Relaxed structures: Pt(111) on Y2SiO5(−111) (X2 oxyorthosilicate structure)

The metal film is strained to fit the substrate, and the learned potential PET-MAD placed it. DFT then relaxed the substrate's upper half and the film's two nearest planes, with the rest of the film rigid.

The strained film alone (48 Pt atoms), relaxed in r2SCAN+rVV10:
48
Lattice="0.0849 7.9403 0 -9.5375 0 0 0 0 30.8876" pbc="T T F"
Pt -6.037 1.26 18.266
Pt -1.269 1.263 18.268
Pt -8.406 2.587 18.269
Pt -3.642 2.588 18.269
Pt -6.016 3.908 18.27
Pt -1.241 3.909 18.27
Pt -8.382 5.234 18.263
Pt -3.608 5.232 18.271
Pt -5.98 6.554 18.269
Pt -1.204 6.558 18.263
Pt -8.352 7.88 18.253
Pt -3.579 7.88 18.271
Pt -8.17 1.26 20.65
Pt -8.137 3.91 20.65
Pt -8.111 6.56 20.649
Pt -3.403 1.261 20.65
Pt -5.771 2.585 20.652
Pt -1 2.584 20.651
Pt -3.369 3.908 20.656
Pt -5.74 5.232 20.66
Pt -0.97 5.233 20.652
Pt -3.343 6.555 20.65
Pt -5.716 7.877 20.654
Pt -0.947 7.879 20.658
Pt -5.523 1.263 23.009
Pt -0.754 1.263 23.009
Pt -7.893 2.587 23.009
Pt -3.125 2.587 23.009
Pt -5.495 3.91 23.009
Pt -0.726 3.91 23.009
Pt -7.865 5.234 23.009
Pt -3.096 5.234 23.009
Pt -5.466 6.557 23.009
Pt -0.698 6.557 23.009
Pt -7.837 7.88 23.009
Pt -3.068 7.88 23.009
Pt -7.113 1.263 25.276
Pt -2.344 1.263 25.276
Pt -9.483 2.587 25.276
Pt -4.714 2.587 25.276
Pt -7.084 3.91 25.276
Pt -2.316 3.91 25.276
Pt -9.455 5.234 25.276
Pt -4.686 5.234 25.276
Pt -7.056 6.557 25.276
Pt -2.287 6.557 25.276
Pt -9.426 7.88 25.276
Pt -4.658 7.88 25.276

The substrate's slab alone (40 O, 8 Si and 16 Y atoms), relaxed in r2SCAN+rVV10:
64
Lattice="0.0849 7.9403 0 -9.5375 0 0 0 0 30.8876" pbc="T T F"
O -7.999 5.93 5.5
O -3.49 0.671 5.676
Y -0.515 5.414 5.823
Y -7.879 0.114 6.346
O -2.186 4.026 6.317
O -5.55 6.91 6.27
Si -4.835 0.364 6.511
O -6.074 1.439 6.547
O -0.557 7.296 6.732
O -9.173 1.95 7.126
Y -6.557 5.156 7.059
Y -1.949 1.122 7.151
O -4.619 4.204 7.642
O -9.205 4.611 7.642
Si -2.986 4.218 7.715
O -4.214 0.438 8.06
Si -8.74 3.123 8.179
O -7.638 6.921 8.176
O -7.147 3.366 8.405
O -2.463 5.534 8.537
O -2.709 2.829 8.592
Y -5.153 2.339 9.008
Y -0.366 6.321 9.042
O -1.608 0.215 9.237
O -9.395 2.911 9.652
Si -7.025 7.272 9.664
O -6.86 0.904 9.85
Y -3.55 7.168 9.813
O -5.685 6.387 9.869
Y -1.734 2.018 10.497
O -8.217 6.623 10.564
O -3.86 1.212 10.728
O -5.663 3.31 10.955
O -1.204 5.733 11.053
Y -7.746 2.47 11.176
O -3.724 6.05 11.824
O -2.669 3.578 11.857
Y -5.872 5.274 11.891
O -0.096 1.584 12.039
Si -2.392 5.146 12.003
O -7.893 4.273 12.459
Y -9.06 6.092 12.638
Y -4.352 2.152 12.701
O -6.778 1.659 13.092
O -6.968 6.894 13.172
O -2.35 1.119 13.27
Si -0.756 1.363 13.505
O -1.756 5.511 13.479
O -5.298 4.053 13.631
Si -6.519 0.275 13.98
O -0.213 7.811 14.038
O -4.886 0.275 14.058
Y -7.553 3.36 14.539
O -0.333 2.531 14.566
Y -2.853 7.269 14.61
O -8.865 5.122 14.959
O -3.432 3.04 15.121
Si -4.666 4.121 15.174
Y -1.621 4.372 15.322
O -7.326 0.487 15.371
O -3.85 5.508 15.404
Y -8.901 7.012 15.854
O -6.007 3.819 16.015
O -1.418 6.498 16.172

The strained film alone (48 Pt atoms), relaxed in r2SCAN+rVV10:
48
Lattice="0.0849 7.9403 0 -9.5375 0 0 0 0 30.8876" pbc="T T F"
Pt -7.928 1.051 17.93
Pt -3.159 1.051 17.93
Pt -5.529 2.374 17.93
Pt -0.76 2.374 17.93
Pt -7.899 3.697 17.93
Pt -3.13 3.697 17.93
Pt -5.501 5.021 17.93
Pt -0.732 5.021 17.93
Pt -7.871 6.344 17.93
Pt -3.102 6.344 17.93
Pt -5.472 7.668 17.93
Pt -0.704 7.668 17.93
Pt -4.782 1.052 20.282
Pt -0.013 1.052 20.282
Pt -7.152 2.375 20.282
Pt -2.384 2.375 20.282
Pt -4.754 3.699 20.282
Pt 0.015 3.699 20.282
Pt -7.124 5.022 20.282
Pt -2.355 5.022 20.282
Pt -4.726 6.345 20.282
Pt 0.043 6.345 20.282
Pt -7.096 7.669 20.282
Pt -2.327 7.669 20.282
Pt -6.405 1.056 22.611
Pt -1.636 1.056 22.611
Pt -8.775 2.38 22.611
Pt -4.006 2.38 22.611
Pt -6.376 3.703 22.611
Pt -1.607 3.703 22.611
Pt -8.746 5.027 22.611
Pt -3.978 5.027 22.611
Pt -6.348 6.35 22.611
Pt -1.579 6.35 22.611
Pt -8.718 7.673 22.611
Pt -3.949 7.673 22.611
Pt -7.994 1.056 24.878
Pt -3.225 1.056 24.878
Pt -5.596 2.38 24.878
Pt -0.827 2.38 24.878
Pt -7.966 3.703 24.878
Pt -3.197 3.703 24.878
Pt -5.567 5.027 24.878
Pt -0.798 5.027 24.878
Pt -7.938 6.35 24.878
Pt -3.169 6.35 24.878
Pt -5.539 7.673 24.878
Pt -0.77 7.673 24.878
